Relaxed structures: P-6m2 MoP(10-11) on I4/mmm MoSi2(101)

1 cell of MoP(10-11) on 1 of MoSi2(101), with [1-210] along [010]; the film is strained by −0.3% and −1.0% in the plane and +0.5% along its normal. The learned potential PET-MAD placed the film on the substrate, for up to three pairs of terminations. DFT then relaxed up to 6 Å on each side of the interface, with the rest of the substrate held and the rest of the film rigid, and the same atoms of each slab alone.

The interface (10 Mo, 6 P and 8 Si atoms), relaxed in r2SCAN+rVV10:
24
Lattice="3.1979 0 0 1.599 4.2231 0 0 0 36" pbc="T T F"
Si 1.599 3.076 6.52
Mo 1.601 0.642 7.417
Si 3.2 2.41 8.323
Si 3.198 0.005 9.296
Mo 1.599 1.795 10.317
Si 3.198 3.598 11.288
Si 3.198 1.211 12.247
Mo 1.601 3.021 13.278
Si 1.601 0.584 14.263
Si 3.2 2.428 15.176
Mo 1.6 4.202 16.282
Si 1.602 1.734 16.938
Mo 3.204 2.418 18.662
P 3.201 0.018 18.925
Mo 1.603 0.603 20.695
P 3.202 2.413 21.078
Mo 1.603 2.977 22.825
P 1.601 0.563 23.158
Mo 3.201 1.139 24.921
P 1.6 2.95 25.276
Mo 3.2 3.547 27.016
P 3.2 1.154 27.376
Mo 1.603 1.804 29.013
P 3.201 3.593 29.525

The slab of I4/mmm MoSi2(101) alone (4 Mo and 8 Si atoms), relaxed in r2SCAN+rVV10:
12
Lattice="3.1979 0 0 1.599 4.2231 0 0 0 24" pbc="T T F"
Si 1.599 3.076 6.746
Mo 1.601 0.642 7.643
Si 3.2 2.41 8.549
Si 3.198 0.005 9.522
Mo 1.599 1.795 10.543
Si 3.198 3.598 11.514
Si 3.198 1.196 12.5
Mo 1.597 2.996 13.469
Si 1.595 0.581 14.495
Si 3.197 2.403 15.472
Mo 1.596 4.167 16.376
Si 1.606 1.709 17.267

The strained slab of P-6m2 MoP(10-11) alone (6 Mo and 6 P atoms), relaxed in r2SCAN+rVV10:
12
Lattice="3.1979 0 0 1.599 4.2231 0 0 0 24" pbc="T T F"
P 3.197 0.029 6.601
Mo 3.202 2.446 6.638
Mo 1.604 0.68 8.582
P 3.2 2.48 8.935
Mo 1.6 3.068 10.696
P 1.599 0.656 11.01
Mo 3.196 1.246 12.781
P 1.595 3.056 13.137
Mo 3.195 3.654 14.876
P 3.196 1.26 15.236
Mo 1.598 1.91 16.873
P 3.197 3.699 17.385
